Relaxed structures from a DFT study of interstitial H near the interface of pseudomorphic Si0.5Ge0.5 on Si(001)

They can include metastable forms and reference structures, such as a clean host or a free molecule. Learned potentials proposed many of the starting structures, and made any amorphous part.

A periodic cell (Ge60HSi180, net moment 1 μB), relaxed in HSE06:
241
Lattice="12.174 0 0 0 12.174 0 0 0 33.1968" pbc="T T T"
Ge 7.914 0.588 0.68
Si 11.596 1.811 0.661
Si 3.048 3.012 0.72
Si 6.676 4.259 0.66
Ge 10.349 5.464 0.655
Ge 1.836 6.653 0.698
Si 5.469 7.958 0.673
Ge 9.122 9.153 0.688
Ge 0.641 10.295 0.679
Si 4.273 11.563 0.715
Ge 6.078 6.104 2.04
Ge 0.045 0.008 2.083
Si 3.658 1.198 2.098
Ge 7.256 2.446 2.096
Ge 11.003 3.621 2.087
Si 2.417 4.804 2.099
Ge 9.792 7.31 2.12
Si 1.229 8.476 2.103
Si 4.899 9.752 2.08
Si 8.485 10.95 2.111
Si 1.871 0.605 3.499
Si 5.45 1.777 3.499
Ge 9.134 3.034 3.509
Si 0.633 4.248 3.509
Ge 4.233 5.465 3.485
Ge 7.903 6.723 3.514
Si 11.645 7.866 3.508
Ge 3.058 9.123 3.479
Si 6.687 10.349 3.493
Ge 10.343 11.534 3.47
Ge 9.763 1.187 4.945
Ge 1.233 2.421 4.933
Ge 4.868 3.606 4.924
Si 0.031 6.053 4.878
Si 3.649 7.291 4.89
Si 7.287 8.555 4.887
Ge 11.002 9.69 4.891
Si 2.461 10.974 4.863
Si 6.088 12.158 4.876
Ge 8.501 4.867 4.953
Si 4.263 11.551 6.222
Si 7.894 0.58 6.265
Si 6.685 4.211 6.336
Ge 10.399 5.471 6.338
Ge 1.848 6.652 6.307
Ge 5.476 7.886 6.281
Ge 9.129 9.078 6.309
Ge 0.651 10.418 6.321
Si 11.584 1.81 6.363
Si 3.048 3.057 6.353
Si 7.346 2.385 7.622
Ge 3.62 1.155 7.664
Si 10.996 3.62 7.716
Si 2.463 4.841 7.748
Ge 1.202 8.523 7.729
Ge 4.853 9.766 7.686
Ge 8.562 10.979 7.708
Si 0.017 0.04 7.777
Ge 6.089 6.035 7.752
Si 9.725 7.27 7.75
Si 5.609 1.54 8.873
Ge 9.137 3.003 9.072
Si 4.218 5.518 9.145
Si 7.93 6.68 9.116
Ge 6.715 10.33 9.132
Si 10.39 11.545 9.13
Si 1.821 0.636 9.16
Ge 0.623 4.25 9.156
Ge 11.525 7.907 9.178
Ge 3.024 9.186 9.171
H 5.129 2.769 9.8
Ge 9.746 1.176 10.545
Ge 8.514 4.861 10.507
Si 10.913 9.758 10.55
Si 2.39 11.022 10.534
Ge 6.132 0.001 10.585
Si 1.262 2.433 10.569
Si 0.029 6.086 10.565
Ge 3.642 7.314 10.592
Ge 7.323 8.475 10.564
Si 4.708 3.973 10.809
Ge 10.362 5.5 11.947
Ge 0.578 10.379 11.937
Ge 4.202 11.628 11.947
Si 7.942 0.636 12.007
Ge 11.603 1.818 11.973
Si 2.97 3.084 12.041
Ge 6.703 4.281 12.023
Si 1.81 6.651 11.974
Si 5.489 7.903 11.973
Si 9.123 9.195 11.957
Ge 1.209 8.5 13.344
Ge 4.884 9.752 13.34
Si 3.644 1.275 13.366
Si 7.325 2.427 13.388
Ge 10.95 3.666 13.417
Si 2.388 4.887 13.415
Ge 9.686 7.355 13.369
Si 8.558 10.995 13.356
Si 12.155 12.165 13.391
Ge 6.061 6.13 13.456
Ge 1.821 0.629 14.752
Ge 5.475 1.848 14.79
Si 9.091 3.076 14.786
Si 0.602 4.303 14.801
Si 4.204 5.468 14.808
Si 7.915 6.699 14.823
Ge 11.534 7.964 14.812
Ge 3.06 9.09 14.794
Ge 6.733 10.399 14.773
Si 10.351 11.573 14.76
Si 6.08 0.018 16.204
Ge 9.718 1.232 16.166
Ge 1.212 2.481 16.203
Si 4.857 3.69 16.189
Si 8.508 4.879 16.176
Ge 12.16 6.095 16.224
Si 3.649 7.266 16.208
Ge 7.315 8.526 16.215
Si 10.936 9.805 16.195
Ge 2.438 10.962 16.209
Si 6.686 4.284 17.545
Si 7.884 0.616 17.574
Si 11.547 1.843 17.585
Si 3.072 3.069 17.58
Si 10.302 5.473 17.581
Si 1.841 6.712 17.594
Si 5.45 7.908 17.577
Si 9.154 9.166 17.588
Si 0.575 10.367 17.577
Si 4.284 11.581 17.583
Si 12.162 0.019 18.937
Si 3.659 1.233 18.932
Si 7.292 2.456 18.915
Si 10.937 3.662 18.941
Si 2.44 4.881 18.943
Si 6.084 6.094 18.93
Si 9.735 7.318 18.93
Si 1.206 8.54 18.931
Si 4.863 9.743 18.931
Si 8.513 10.976 18.94
Si 1.825 0.622 20.284
Si 5.479 1.842 20.29
Si 9.114 3.051 20.291
Si 0.602 4.269 20.286
Si 4.264 5.487 20.298
Si 7.908 6.711 20.287
Si 11.562 7.914 20.291
Si 3.033 9.148 20.288
Si 6.69 10.35 20.291
Si 10.339 11.582 20.296
Si 6.084 0.008 21.642
Si 1.213 2.444 21.644
Si 8.516 4.882 21.644
Si -0.001 6.092 21.649
Si 3.648 7.318 21.644
Si 10.95 9.746 21.642
Si 2.429 10.971 21.647
Si 9.729 1.229 21.653
Si 4.869 3.662 21.654
Si 7.3 8.529 21.652
Si 7.907 0.611 23.006
Si 11.561 1.834 23.003
Si 3.039 3.051 23.003
Si 6.696 4.269 23.008
Si 10.345 5.482 23.002
Si 1.826 6.703 23.003
Si 5.473 7.921 23.005
Si 9.129 9.134 23.005
Si 0.603 10.355 23
Si 4.258 11.575 23.001
Si 12.168 0.006 24.36
Si 3.649 1.225 24.359
Si 7.304 2.439 24.362
Si 10.955 3.658 24.363
Si 2.433 4.876 24.361
Si 6.084 6.094 24.363
Si 9.739 7.307 24.361
Si 1.213 8.529 24.358
Si 4.867 9.747 24.358
Si 8.519 10.959 24.363
Si 1.824 0.615 25.714
Si 5.477 1.829 25.716
Si 9.131 3.043 25.72
Si 0.608 4.268 25.718
Si 4.26 5.478 25.718
Si 7.914 6.696 25.719
Si 11.564 7.917 25.72
Si 3.041 9.135 25.713
Si 6.693 10.348 25.717
Si 10.345 11.567 25.72
Si 6.086 0.001 27.072
Si 9.74 1.217 27.079
Si 1.219 2.441 27.073
Si 4.872 3.651 27.075
Si 8.522 4.867 27.077
Si 0 6.091 27.078
Si 3.649 7.306 27.069
Si 7.305 8.52 27.074
Si 10.955 9.742 27.078
Si 2.435 10.961 27.069
Si 7.91 0.606 28.432
Si 11.571 1.825 28.431
Si 3.047 3.044 28.431
Si 6.698 4.252 28.435
Si 10.349 5.475 28.434
Si 1.829 6.699 28.433
Si 5.478 7.904 28.424
Si 9.127 9.13 28.435
Si 0.613 10.352 28.427
Si 4.261 11.564 28.427
Si 0.016 0.002 29.79
Si 3.653 1.215 29.787
Si 7.301 2.424 29.797
Si 10.962 3.647 29.791
Si 2.443 4.872 29.788
Si 6.082 6.078 29.787
Si 9.732 7.299 29.788
Si 1.222 8.53 29.786
Si 4.873 9.731 29.773
Si 8.521 10.958 29.793
Si 9.134 3.031 31.146
Si 0.623 4.247 31.141
Si 7.902 6.689 31.145
Si 11.565 7.913 31.131
Si 3.057 9.126 31.14
Si 6.687 10.343 31.139
Si 10.36 11.569 31.136
Si 1.842 0.6 31.159
Si 5.468 1.822 31.156
Si 4.264 5.473 31.159
Si 9.773 1.215 32.504
Si 1.242 2.429 32.517
Si 4.849 3.64 32.526
Si 8.488 4.848 32.49
Si 0.008 6.082 32.466
Si 3.673 7.311 32.506
Si 7.282 8.515 32.496
Si 10.961 9.74 32.48
Si 2.485 10.948 32.509
Si 6.059 12.157 32.502

A periodic cell (Ge60HSi180, charge -1), relaxed in HSE06:
241
Lattice="12.174 0 0 0 12.174 0 0 0 33.1968" pbc="T T T"
Ge 7.911 0.6 0.692
Si 11.593 1.817 0.676
Si 3.046 3.02 0.735
Si 6.674 4.267 0.673
Ge 10.346 5.47 0.669
Ge 1.834 6.664 0.715
Si 5.466 7.967 0.687
Ge 9.117 9.164 0.698
Ge 0.632 10.31 0.699
Si 4.27 11.574 0.727
Ge 0.032 0.021 2.112
Si 3.655 1.207 2.115
Ge 7.251 2.455 2.113
Ge 11 3.626 2.103
Si 2.416 4.813 2.116
Ge 6.074 6.111 2.054
Ge 9.785 7.32 2.128
Si 1.228 8.491 2.119
Si 4.896 9.765 2.094
Si 8.486 10.964 2.122
Si 1.867 0.618 3.519
Si 5.445 1.791 3.522
Ge 9.13 3.043 3.528
Si 0.63 4.256 3.526
Ge 4.231 5.474 3.505
Ge 7.899 6.731 3.528
Si 11.635 7.881 3.514
Ge 3.057 9.143 3.5
Si 6.689 10.367 3.501
Ge 10.325 11.554 3.508
Si 0.021 6.07 4.88
Si 3.643 7.307 4.901
Si 7.288 8.572 4.889
Ge 10.998 9.699 4.911
Si 2.466 10.995 4.893
Si 6.086 12.167 4.894
Ge 9.736 1.209 4.992
Ge 1.235 2.432 4.956
Ge 4.859 3.617 4.952
Ge 8.495 4.875 4.972
Si 7.858 0.612 6.319
Ge 10.399 5.479 6.349
Ge 1.838 6.651 6.305
Ge 5.48 7.908 6.281
Ge 9.122 9.087 6.326
Ge 0.65 10.425 6.339
Si 4.265 11.582 6.253
Si 11.581 1.821 6.386
Si 3.045 3.054 6.389
Si 6.686 4.217 6.362
Ge 3.676 1.187 7.73
Si 7.292 2.407 7.708
Si 10.997 3.633 7.737
Ge 6.105 6.071 7.748
Ge 1.209 8.521 7.735
Ge 4.855 9.779 7.696
Ge 8.553 10.989 7.726
Si 0.016 0.045 7.796
Si 2.469 4.861 7.759
Si 9.725 7.277 7.765
Si 5.521 1.821 9.106
Ge 9.134 3.028 9.089
Si 4.25 5.513 9.12
Si 7.94 6.677 9.137
Si 10.382 11.557 9.145
Si 1.832 0.638 9.162
Ge 0.633 4.253 9.166
Ge 11.532 7.91 9.185
Ge 3.035 9.167 9.184
Ge 6.702 10.363 9.156
H 3.202 3.102 9.405
Si 4.505 3.535 10.309
Si 2.395 11.015 10.535
Ge 6.123 0.061 10.584
Ge 9.728 1.185 10.559
Si 1.293 2.436 10.573
Ge 8.458 4.845 10.554
Si 0.023 6.08 10.571
Ge 3.67 7.287 10.592
Ge 7.315 8.487 10.565
Si 10.913 9.761 10.555
Ge 6.491 4.149 11.845
Ge 10.348 5.485 11.94
Ge 0.584 10.372 11.94
Si 7.933 0.632 12.027
Ge 11.611 1.811 11.952
Si 3.012 3.048 12.043
Si 1.824 6.631 11.967
Si 5.502 7.876 11.989
Si 9.123 9.188 11.96
Ge 4.212 11.619 11.951
Ge 1.218 8.483 13.336
Ge 4.89 9.735 13.337
Si 3.65 1.257 13.389
Si 7.321 2.467 13.351
Ge 10.952 3.651 13.406
Si 2.426 4.865 13.405
Ge 6.068 6.025 13.381
Ge 9.684 7.338 13.364
Si 8.562 10.986 13.359
Si 12.15 12.163 13.386
Ge 1.821 0.608 14.754
Ge 5.502 1.836 14.78
Si 9.087 3.064 14.77
Si 0.62 4.283 14.772
Si 4.226 5.464 14.8
Si 7.891 6.656 14.78
Ge 11.537 7.949 14.802
Ge 3.066 9.076 14.791
Ge 6.735 10.384 14.773
Si 10.356 11.56 14.761
Si 6.088 0.008 16.203
Ge 9.72 1.225 16.158
Ge 1.216 2.469 16.194
Si 4.863 3.673 16.177
Si 8.511 4.865 16.163
Ge 12.173 6.074 16.204
Si 3.658 7.253 16.203
Ge 7.314 8.49 16.188
Si 10.941 9.788 16.191
Ge 2.437 10.944 16.209
Si 6.69 4.272 17.536
Si 7.892 0.602 17.572
Si 11.551 1.832 17.578
Si 3.077 3.058 17.573
Si 10.309 5.459 17.565
Si 1.846 6.698 17.585
Si 5.456 7.897 17.572
Si 9.152 9.141 17.572
Si 0.575 10.35 17.579
Si 4.288 11.57 17.578
Si 12.166 0.008 18.933
Si 3.662 1.223 18.927
Si 7.296 2.445 18.911
Si 10.939 3.651 18.934
Si 2.444 4.869 18.938
Si 6.088 6.081 18.925
Si 9.742 7.302 18.921
Si 1.209 8.524 18.929
Si 4.869 9.733 18.927
Si 8.517 10.957 18.929
Si 1.828 0.613 20.281
Si 5.482 1.833 20.287
Si 9.116 3.042 20.288
Si 0.604 4.26 20.281
Si 4.267 5.478 20.295
Si 7.913 6.7 20.281
Si 11.565 7.902 20.288
Si 3.037 9.138 20.285
Si 6.695 10.34 20.288
Si 10.341 11.569 20.29
Si 6.088 0 21.64
Si 9.73 1.219 21.649
Si 1.214 2.436 21.641
Si 8.519 4.873 21.643
Si 0.002 6.082 21.648
Si 3.652 7.309 21.643
Si 7.304 8.519 21.648
Si 10.953 9.736 21.64
Si 2.433 10.962 21.645
Si 4.872 3.653 21.653
Si 7.909 0.605 23.007
Si 11.562 1.827 23.001
Si 3.04 3.045 23.002
Si 6.697 4.263 23.008
Si 10.347 5.476 23.004
Si 1.828 6.696 23.003
Si 5.477 7.914 23.004
Si 9.131 9.128 23.005
Si 0.605 10.349 23
Si 4.261 11.568 23
Si 12.17 0.001 24.361
Si 3.651 1.219 24.36
Si 7.305 2.434 24.364
Si 10.956 3.652 24.364
Si 2.435 4.87 24.362
Si 6.086 6.088 24.365
Si 9.741 7.302 24.364
Si 1.215 8.523 24.36
Si 4.869 9.741 24.36
Si 8.521 10.954 24.364
Si 1.824 0.612 25.717
Si 5.478 1.826 25.718
Si 9.132 3.04 25.723
Si 0.608 4.265 25.721
Si 4.261 5.476 25.721
Si 7.915 6.693 25.723
Si 11.565 7.915 25.723
Si 3.043 9.132 25.716
Si 6.694 10.345 25.721
Si 10.346 11.565 25.723
Si 6.086 -0.001 27.076
Si 9.74 1.216 27.085
Si 1.219 2.439 27.078
Si 4.872 3.65 27.08
Si 8.523 4.865 27.082
Si 0 6.09 27.083
Si 3.649 7.304 27.075
Si 7.304 8.519 27.08
Si 10.955 9.74 27.083
Si 2.435 10.96 27.073
Si 7.909 0.607 28.438
Si 11.571 1.827 28.438
Si 3.046 3.046 28.438
Si 6.697 4.254 28.442
Si 10.349 5.476 28.441
Si 1.828 6.7 28.441
Si 5.476 7.905 28.432
Si 9.127 9.132 28.442
Si 0.613 10.353 28.434
Si 4.259 11.566 28.433
Si 0.015 0.004 29.797
Si 3.652 1.218 29.795
Si 7.3 2.427 29.805
Si 10.962 3.65 29.8
Si 2.442 4.873 29.798
Si 6.081 6.08 29.796
Si 9.732 7.302 29.797
Si 1.221 8.531 29.795
Si 4.869 9.734 29.783
Si 8.519 10.961 29.8
Si 11.563 7.917 31.142
Si 6.684 10.348 31.148
Si 10.358 11.573 31.145
Si 1.84 0.605 31.169
Si 5.467 1.827 31.165
Si 9.133 3.036 31.154
Si 0.623 4.252 31.153
Si 4.262 5.478 31.169
Si 7.9 6.694 31.156
Si 3.052 9.133 31.154
Si 9.771 1.221 32.515
Si 1.241 2.434 32.531
Si 4.847 3.646 32.538
Si 8.487 4.853 32.502
Si 0.008 6.088 32.48
Si 3.671 7.318 32.519
Si 7.278 8.523 32.507
Si 10.959 9.746 32.492
Si 2.478 10.957 32.525
Si 6.058 12.164 32.512

A periodic cell (Ge60HSi180, net moment 1 μB), relaxed in HSE06:
241
Lattice="12.174 0 0 0 12.174 0 0 0 33.1968" pbc="T T T"
Ge 7.913 0.6 0.686
Si 11.595 1.819 0.671
Si 3.048 3.022 0.73
Si 6.676 4.268 0.669
Ge 10.349 5.472 0.666
Ge 1.835 6.666 0.711
Si 5.468 7.968 0.684
Ge 9.118 9.165 0.694
Ge 0.633 10.312 0.695
Si 4.271 11.575 0.722
Ge 6.078 6.113 2.049
Ge 0.036 0.025 2.107
Si 3.659 1.209 2.109
Ge 7.254 2.456 2.107
Ge 11.005 3.628 2.098
Si 2.418 4.815 2.11
Ge 9.789 7.323 2.123
Si 1.23 8.494 2.115
Si 4.898 9.767 2.088
Si 8.488 10.966 2.117
Si 1.872 0.621 3.514
Si 5.449 1.792 3.514
Ge 9.134 3.045 3.52
Si 0.635 4.257 3.521
Ge 4.234 5.476 3.495
Ge 7.905 6.732 3.523
Si 11.638 7.885 3.51
Ge 3.059 9.148 3.494
Si 6.691 10.369 3.495
Ge 10.328 11.557 3.5
Ge 4.865 3.619 4.94
Si 0.022 6.071 4.873
Si 3.646 7.309 4.891
Si 7.293 8.574 4.882
Ge 11.002 9.705 4.906
Si 2.468 10.999 4.889
Si 6.088 12.169 4.888
Ge 9.741 1.212 4.984
Ge 1.241 2.433 4.953
Ge 8.504 4.876 4.965
Si 4.268 11.586 6.25
Si 7.864 0.608 6.309
Si 6.691 4.219 6.349
Ge 10.405 5.478 6.347
Ge 1.837 6.665 6.293
Ge 5.479 7.917 6.269
Ge 9.126 9.09 6.317
Ge 0.653 10.431 6.336
Si 11.588 1.819 6.378
Si 3.056 3.062 6.384
Ge 3.691 1.193 7.729
Si 7.303 2.41 7.691
Si 11.02 3.632 7.73
Si 2.477 4.88 7.742
Ge 6.107 6.077 7.728
Ge 1.208 8.527 7.729
Ge 4.857 9.782 7.69
Ge 8.563 10.99 7.718
Si 0.028 0.054 7.796
Si 9.732 7.282 7.755
Si 5.546 1.817 9.104
Ge 9.151 3.013 9.07
Si 4.257 5.529 9.11
Si 7.932 6.697 9.117
Ge 6.708 10.364 9.143
Si 10.393 11.554 9.14
Si 1.846 0.647 9.172
Ge 0.657 4.245 9.172
Ge 11.533 7.91 9.18
Ge 3.034 9.172 9.174
H 3.322 3.116 9.501
Si 4.595 3.569 10.344
Ge 8.474 4.851 10.5
Si 2.396 11.013 10.536
Ge 6.12 0.05 10.583
Ge 9.731 1.178 10.553
Si 1.277 2.425 10.608
Si 0.015 6.074 10.562
Ge 3.652 7.29 10.587
Ge 7.311 8.492 10.562
Si 10.914 9.757 10.553
Ge 6.6 4.192 11.929
Ge 10.339 5.481 11.949
Ge 0.582 10.369 11.939
Si 7.936 0.613 12.017
Ge 11.595 1.801 11.97
Si 1.807 6.632 11.969
Si 5.486 7.89 11.975
Si 9.12 9.187 11.955
Ge 4.211 11.612 11.951
Si 3.02 3.048 12.053
Ge 1.211 8.483 13.339
Ge 4.883 9.735 13.344
Si 3.65 1.246 13.39
Si 7.313 2.418 13.372
Ge 10.944 3.647 13.411
Si 2.418 4.869 13.403
Ge 6.032 6.063 13.4
Ge 9.677 7.34 13.362
Si 8.559 10.977 13.363
Si 12.148 12.152 13.393
Ge 1.814 0.609 14.759
Ge 5.484 1.824 14.799
Si 9.083 3.065 14.778
Si 0.615 4.276 14.776
Si 4.205 5.46 14.816
Si 7.893 6.653 14.784
Ge 11.532 7.946 14.805
Ge 3.057 9.076 14.796
Ge 6.731 10.379 14.776
Si 10.351 11.554 14.765
Ge 9.711 1.217 16.161
Ge 1.21 2.466 16.201
Si 4.857 3.671 16.187
Si 8.501 4.862 16.169
Ge 12.168 6.071 16.205
Si 3.648 7.256 16.212
Ge 7.304 8.486 16.192
Si 10.933 9.783 16.195
Ge 2.432 10.943 16.213
Si 6.083 12.171 16.212
Si 6.683 4.269 17.545
Si 7.885 0.598 17.578
Si 11.542 1.831 17.581
Si 3.07 3.055 17.58
Si 10.305 5.456 17.567
Si 1.837 6.696 17.592
Si 5.449 7.893 17.578
Si 9.145 9.135 17.574
Si 0.569 10.348 17.581
Si 4.281 11.566 17.585
Si 12.159 0.005 18.934
Si 3.656 1.22 18.933
Si 7.29 2.442 18.916
Si 10.932 3.649 18.937
Si 2.438 4.867 18.943
Si 6.081 6.079 18.932
Si 9.736 7.299 18.924
Si 1.203 8.523 18.932
Si 4.863 9.73 18.933
Si 8.511 10.951 18.933
Si 1.82 0.611 20.283
Si 5.476 1.831 20.292
Si 9.111 3.04 20.291
Si 0.598 4.258 20.284
Si 4.261 5.476 20.299
Si 7.908 6.697 20.285
Si 11.559 7.9 20.291
Si 3.031 9.135 20.289
Si 6.689 10.338 20.292
Si 10.335 11.565 20.292
Si 1.209 2.433 21.644
Si 8.514 4.871 21.647
Si 3.647 7.307 21.647
Si 10.949 9.734 21.643
Si 2.427 10.961 21.646
Si 6.083 12.172 21.643
Si 9.726 1.216 21.65
Si 4.867 3.651 21.656
Si 12.171 6.08 21.651
Si 7.301 8.517 21.651
Si 7.905 0.604 23.009
Si 11.557 1.825 23.003
Si 3.035 3.043 23.004
Si 6.693 4.262 23.01
Si 10.343 5.475 23.006
Si 1.823 6.695 23.005
Si 5.473 7.912 23.006
Si 9.127 9.127 23.007
Si 0.601 10.347 23.002
Si 4.256 11.567 23.002
Si 12.167 -0.001 24.362
Si 3.647 1.218 24.361
Si 7.302 2.433 24.365
Si 10.953 3.65 24.364
Si 2.432 4.869 24.364
Si 6.083 6.087 24.367
Si 9.738 7.301 24.365
Si 1.212 8.522 24.361
Si 4.866 9.741 24.36
Si 8.518 10.953 24.365
Si 1.821 0.611 25.717
Si 5.475 1.825 25.719
Si 9.129 3.04 25.724
Si 0.605 4.264 25.721
Si 4.258 5.475 25.722
Si 7.912 6.693 25.724
Si 11.563 7.914 25.723
Si 3.04 9.131 25.716
Si 6.691 10.344 25.721
Si 10.343 11.564 25.723
Si 9.738 1.216 27.084
Si 1.218 2.439 27.078
Si 4.871 3.649 27.08
Si 8.521 4.865 27.082
Si 12.173 6.089 27.083
Si 3.648 7.304 27.074
Si 7.302 8.519 27.079
Si 10.954 9.74 27.083
Si 2.433 10.959 27.072
Si 6.084 12.173 27.076
Si 7.907 0.607 28.437
Si 11.569 1.827 28.437
Si 3.045 3.046 28.436
Si 6.696 4.254 28.441
Si 10.347 5.477 28.44
Si 1.827 6.7 28.439
Si 5.474 7.905 28.431
Si 9.125 9.132 28.44
Si 0.612 10.353 28.433
Si 4.258 11.566 28.432
Si 0.014 0.004 29.795
Si 3.652 1.218 29.793
Si 7.3 2.428 29.803
Si 10.962 3.65 29.798
Si 2.442 4.874 29.796
Si 6.081 6.08 29.794
Si 9.731 7.303 29.796
Si 1.221 8.532 29.793
Si 4.869 9.734 29.781
Si 8.519 10.961 29.798
Si 11.563 7.919 31.14
Si 6.684 10.349 31.145
Si 10.358 11.574 31.142
Si 1.84 0.606 31.166
Si 5.467 1.828 31.162
Si 9.134 3.037 31.152
Si 0.623 4.253 31.151
Si 4.263 5.479 31.167
Si 7.901 6.695 31.154
Si 3.053 9.133 31.151
Si 9.773 1.222 32.511
Si 1.242 2.435 32.527
Si 4.849 3.647 32.534
Si 8.489 4.854 32.499
Si 0.009 6.09 32.477
Si 3.672 7.319 32.516
Si 7.279 8.524 32.504
Si 10.96 9.748 32.489
Si 2.479 10.958 32.521
Si 6.059 12.165 32.508
